Relaxed crystal structures

LiCdSb (P63mc), relaxed in r2SCAN:
{"group": "P6_3mc", "cell": {"a": 4.683, "c": 7.757}, "sites": [["Li", "2a", 0, 0, 0], ["Cd", "2b", "1/3", "2/3", 0.2429], ["Sb", "2b", "1/3", "2/3", 0.8721]]}
